Relaxed structures: HgInPSe

In HgInPSe, every Se atom was replaced by S or Te. Each began in the structure of HgInPSe, and the atoms and the lattice relaxed within its symmetry.

HgInPSe (R3m), relaxed in WC (GPAW):
{"group": "R3m", "cell": {"a": 4.214, "c": 21.032}, "sites": [["Hg", "3a", 0, 0, 0.0004], ["In", "3a", 0, 0, 0.5129], ["P", "3a", 0, 0, 0.8825], ["Se", "3a", 0, 0, 0.3881]]}

HgInPSe (R3m), relaxed in TM (VASP):
{"group": "R3m", "cell": {"a": 4.211, "c": 21.144}, "sites": [["Hg", "3a", 0, 0, 0.0006], ["In", "3a", 0, 0, 0.487], ["P", "3a", 0, 0, 0.1175], ["Se", "3a", 0, 0, 0.611]]}

HgInPSe (R3m), relaxed in r2SCAN+SOC (our DFT code):
{"group": "R3m", "cell": {"a": 4.23, "c": 21.09}, "sites": [["Hg", "3a", 0, 0, 0.9998], ["In", "3a", 0, 0, 0.513], ["P", "3a", 0, 0, 0.8828], ["Se", "3a", 0, 0, 0.3883]]}

HgInPSe (R3m), relaxed in B3LYP (our DFT code):
{"group": "R3m", "cell": {"a": 4.312, "c": 21.434}, "sites": [["Hg", "3a", 0, 0, 0.0001], ["In", "3a", 0, 0, 0.5128], ["P", "3a", 0, 0, 0.8823], ["Se", "3a", 0, 0, 0.3887]]}

HgInPS (R3m), relaxed in TM (VASP):
{"group": "R3m", "cell": {"a": 4.156, "c": 20.547}, "sites": [["Hg", "3a", 0, 0, 0.0025], ["In", "3a", 0, 0, 0.5104], ["P", "3a", 0, 0, 0.8824], ["S", "3a", 0, 0, 0.3886]]}

HgInPS (R3m), relaxed in B3LYP (our DFT code):
{"group": "R3m", "cell": {"a": 4.245, "c": 20.854}, "sites": [["Hg", "3a", 0, 0, 0.0029], ["In", "3a", 0, 0, 0.5102], ["P", "3a", 0, 0, 0.8821], ["S", "3a", 0, 0, 0.3887]]}

HgInPS (R3m), relaxed in HSE06 (our DFT code):
{"group": "R3m", "cell": {"a": 4.174, "c": 20.514}, "sites": [["Hg", "3a", 0, 0, 0.9966], ["In", "3a", 0, 0, 0.4899], ["P", "3a", 0, 0, 0.1176], ["S", "3a", 0, 0, 0.6121]]}

HgInPTe (R3m), relaxed in WC (GPAW):
{"group": "R3m", "cell": {"a": 4.318, "c": 21.919}, "sites": [["Hg", "3a", 0, 0, 0.996], ["In", "3a", 0, 0, 0.5169], ["P", "3a", 0, 0, 0.8828], ["Te", "3a", 0, 0, 0.3881]]}

HgInPTe (R3m), relaxed in r2SCAN+SOC (our DFT code):
{"group": "R3m", "cell": {"a": 4.34, "c": 22.025}, "sites": [["Hg", "3a", 0, 0, 0.0045], ["In", "3a", 0, 0, 0.4828], ["P", "3a", 0, 0, 0.1168], ["Te", "3a", 0, 0, 0.6119]]}

HgInPTe (R3m), relaxed in HSE06 (our DFT code):
{"group": "R3m", "cell": {"a": 4.345, "c": 22.01}, "sites": [["Hg", "3a", 0, 0, 0.004], ["In", "3a", 0, 0, 0.4831], ["P", "3a", 0, 0, 0.1171], ["Te", "3a", 0, 0, 0.6119]]}

HgInPTe (R3m), held on the lattice of HgInPSe, relaxed in r2SCAN (our DFT code):
{"group": "R3m", "cell": {"a": 4.236, "c": 21.151}, "sites": [["Hg", "3a", 0, 0, 0.9958], ["In", "3a", 0, 0, 0.5182], ["P", "3a", 0, 0, 0.8815], ["Te", "3a", 0, 0, 0.3884]]}

HgInPTe (R3m), held on the lattice of HgInPSe, relaxed in PBEsol (our DFT code):
{"group": "R3m", "cell": {"a": 4.214, "c": 20.978}, "sites": [["Hg", "3a", 0, 0, 0.0038], ["In", "3a", 0, 0, 0.4817], ["P", "3a", 0, 0, 0.1186], ["Te", "3a", 0, 0, 0.612]]}

HgInPTe (R3m), held on the lattice of HgInPSe, relaxed in TM (VASP):
{"group": "R3m", "cell": {"a": 4.211, "c": 21.144}, "sites": [["Hg", "3a", 0, 0, 0.9954], ["In", "3a", 0, 0, 0.5185], ["P", "3a", 0, 0, 0.881], ["Te", "3a", 0, 0, 0.389]]}

HgInPTe (R3m), held on the lattice of HgInPSe, relaxed in HSE06 (our DFT code):
{"group": "R3m", "cell": {"a": 4.238, "c": 21.091}, "sites": [["Hg", "3a", 0, 0, 0.0036], ["In", "3a", 0, 0, 0.4819], ["P", "3a", 0, 0, 0.1186], ["Te", "3a", 0, 0, 0.6119]]}
